Relaxed structures: Ba3SiS

In Ba3SiS at 2 GPa, every Ba atom was replaced by Ca or Pb. Each began in the structure of Ba3SiS, and the atoms and the lattice relaxed at 2 GPa within its symmetry.

Ba3SiS (P3m1), at 2 GPa, relaxed in PBEsol (doubtful):
{"group": "P3m1", "cell": {"a": 4.912, "c": 7.966}, "sites": [["Ba", "1b", "1/3", "2/3", 0.5218], ["Ba", "1c", "2/3", "1/3", 0.1659], ["Ba", "1c", "2/3", "1/3", 0.7317], ["S", "1b", "1/3", "2/3", 0.9197], ["Si", "1a", 0, 0, 0.4132]]}
